Relaxed surfaces of Pd13Te3 (Fd-3m)

Miller indices refer to the conventional cell with roughly a = 12.7 Å. A slab's termination, or an adsorbate's site, needn't be the most stable one. Unless it was free, the lattice is the bulk crystal's, which may come from another functional.

A (110) slab with C added as an adsorbate (1 C, 52 Pd and 12 Te atoms), relaxed in RPBE with the first 32 atoms held:
65
Lattice="9.1971 0 0 0 13.0067 0 0 0 21.3754" pbc="T T F"
Te 6.898 1.507 5.774
Te 2.299 11.499 5.774
Pd 4.823 3.109 5.947
Pd 8.973 3.109 5.947
Te 0 6.503 5.895
Te 4.599 6.503 5.895
Pd 0.225 9.898 5.947
Pd 4.374 9.898 5.947
Pd 0 0 5.962
Pd 4.599 0 5.962
Pd 2.299 1.83 6.024
Pd 2.299 4.87 6.024
Pd 6.898 5.055 5.955
Pd 2.299 7.951 5.955
Pd 6.898 8.137 6.024
Pd 6.898 11.177 6.024
Pd 6.898 0.14 7.992
Pd 2.299 12.867 7.992
Pd 0.119 4.878 8.07
Pd 4.479 4.878 8.07
Pd 4.718 8.129 8.07
Pd 9.078 8.129 8.07
Te 2.299 3.252 8.189
Pd 6.898 3.252 8.189
Pd 2.299 9.755 8.189
Te 6.898 9.755 8.189
Pd 0.119 1.626 8.308
Pd 4.479 1.626 8.308
Pd 4.718 11.381 8.308
Pd 9.078 11.381 8.308
Pd 6.898 6.364 8.387
Pd 2.299 6.643 8.387
Te 4.599 0 10.313
Pd 0 6.503 10.379
Pd 4.599 6.503 10.436
Te 0 0 10.471
Pd 6.915 1.425 10.498
Pd 4.802 3.34 10.475
Pd 9.045 3.36 10.486
Pd 2.321 4.677 10.545
Te 6.916 4.825 10.457
Te 2.282 8.181 10.457
Pd 6.876 8.33 10.545
Pd 0.152 9.646 10.486
Pd 4.395 9.667 10.475
Pd 2.282 11.581 10.498
Pd 2.371 1.679 10.674
Pd 6.826 11.327 10.674
Pd 0.082 1.513 12.619
Pd 6.845 6.282 12.573
Pd 2.352 6.725 12.573
Pd 9.115 11.494 12.619
Pd 6.925 3.329 12.658
Pd 2.272 9.678 12.658
Pd 4.438 4.88 12.768
Pd 0.113 5.024 12.758
Pd 9.084 7.983 12.758
Pd 4.759 8.127 12.768
Pd 6.573 0.207 13.024
Pd 4.453 1.949 12.976
Te 2.168 3.42 12.962
Te 7.029 9.586 12.962
Pd 4.744 11.058 12.976
Pd 2.624 12.799 13.024
C 4.599 0 13.284

A (110) slab (52 Pd and 12 Te atoms), relaxed in RPBE with the first 32 atoms held:
64
Lattice="9.1971 0 0 0 13.0067 0 0 0 21.3754" pbc="T T F"
Te 6.898 1.507 5.774
Te 2.299 11.499 5.774
Pd 4.823 3.109 5.947
Pd 8.973 3.109 5.947
Te 0 6.503 5.895
Te 4.599 6.503 5.895
Pd 0.225 9.898 5.947
Pd 4.374 9.898 5.947
Pd 0 0 5.962
Pd 4.599 0 5.962
Pd 2.299 1.83 6.024
Pd 2.299 4.87 6.024
Pd 6.898 5.055 5.955
Pd 2.299 7.951 5.955
Pd 6.898 8.137 6.024
Pd 6.898 11.177 6.024
Pd 6.898 0.14 7.992
Pd 2.299 12.867 7.992
Pd 0.119 4.878 8.07
Pd 4.479 4.878 8.07
Pd 4.718 8.129 8.07
Pd 9.078 8.129 8.07
Te 2.299 3.252 8.189
Pd 6.898 3.252 8.189
Pd 2.299 9.755 8.189
Te 6.898 9.755 8.189
Pd 0.119 1.626 8.308
Pd 4.479 1.626 8.308
Pd 4.718 11.381 8.308
Pd 9.078 11.381 8.308
Pd 6.898 6.364 8.387
Pd 2.299 6.643 8.387
Pd 6.901 1.463 10.404
Pd 4.781 3.385 10.446
Pd 9.009 3.387 10.429
Pd 0 6.503 10.449
Pd 4.599 6.503 10.406
Pd 0.188 9.619 10.429
Pd 4.416 9.621 10.446
Pd 2.297 11.543 10.404
Te 0 0 10.543
Te 4.599 0 10.509
Pd 2.295 1.666 10.514
Te 6.895 4.866 10.487
Te 2.303 8.141 10.487
Pd 6.902 11.341 10.514
Pd 2.292 4.684 10.581
Pd 6.905 8.323 10.581
Pd 4.454 1.627 12.613
Pd 0.154 1.679 12.611
Pd 6.893 3.281 12.626
Pd 6.925 6.286 12.621
Pd 2.272 6.72 12.621
Pd 2.304 9.726 12.626
Pd 9.043 11.327 12.611
Pd 4.743 11.38 12.613
Pd 6.912 0.262 12.834
Pd 0.147 4.87 12.78
Pd 4.458 4.946 12.759
Pd 4.74 8.06 12.759
Pd 9.05 8.137 12.78
Pd 2.285 12.745 12.834
Te 2.333 3.35 12.946
Te 6.864 9.657 12.946
